Relaxed structures from a DFT study of gaseous GaMe3(AsH3); name: (arsine)trimethylgallium

They can include metastable forms and fragments. An ion may have rearranged or come apart. Learned potentials proposed many of the starting structures.

The neutral form of GaMe3(AsH3) (1 As, 3 C, 1 Ga and 12 H atoms, singlet), relaxed in ωB97X-D3(BJ):
17
pbc="F F F"
Ga 0.002 -0.44 0.366
C 1.534 -1.413 -0.442
H 1.729 -2.338 0.128
H 1.336 -1.713 -1.484
H 2.463 -0.821 -0.424
C -1.842 -1.068 -0.024
H -2.602 -0.303 0.205
H -2.074 -1.949 0.599
H -1.967 -1.374 -1.075
C 0.315 0.638 2.006
H 1.271 1.184 1.973
H -0.492 1.367 2.188
H 0.353 -0.027 2.886
As -0.004 1.624 -1.359
H 1.209 2.512 -1.495
H -0.214 1.389 -2.835
H -1.017 2.733 -1.214

The cation of GaMe3(AsH3) (1 As, 3 C, 1 Ga and 12 H atoms, charge +1, doublet), relaxed in ωB97X-D3(BJ):
17
pbc="F F F"
Ga 0.419 -0.148 0.344
C 1.482 -1.505 -0.552
H 1.501 -2.431 0.041
H 1.099 -1.735 -1.557
H 2.518 -1.142 -0.651
C -1.753 -1.132 0.037
H -2.376 -0.277 0.319
H -1.607 -1.923 0.78
H -1.679 -1.408 -1.02
C 0.12 0.705 2.064
H 0.98 1.352 2.298
H -0.789 1.323 2.067
H 0.037 -0.052 2.858
As 0.066 1.717 -1.411
H 1.221 2.655 -1.593
H -0.187 1.31 -2.832
H -1.051 2.692 -1.189

The anion of GaMe3(AsH3) (1 As, 3 C, 1 Ga and 12 H atoms, charge -1, doublet), relaxed in ωB97X-D3(BJ):
17
pbc="F F F"
Ga 0.105 -0.109 -0.276
C 0.487 1.37 -1.597
H 0.584 0.97 -2.624
H 1.428 1.895 -1.353
H -0.322 2.122 -1.609
C 1.635 -1.415 -0.087
H 2.578 -0.898 0.163
H 1.44 -2.159 0.706
H 1.798 -1.971 -1.03
C -1.672 -1.017 -0.598
H -1.676 -1.545 -1.57
H -1.892 -1.761 0.188
H -2.5 -0.287 -0.609
As -0.019 1.091 2.019
H -0.001 2.029 3.717
H -0.615 -0.077 2.786
H -1.358 1.766 1.774
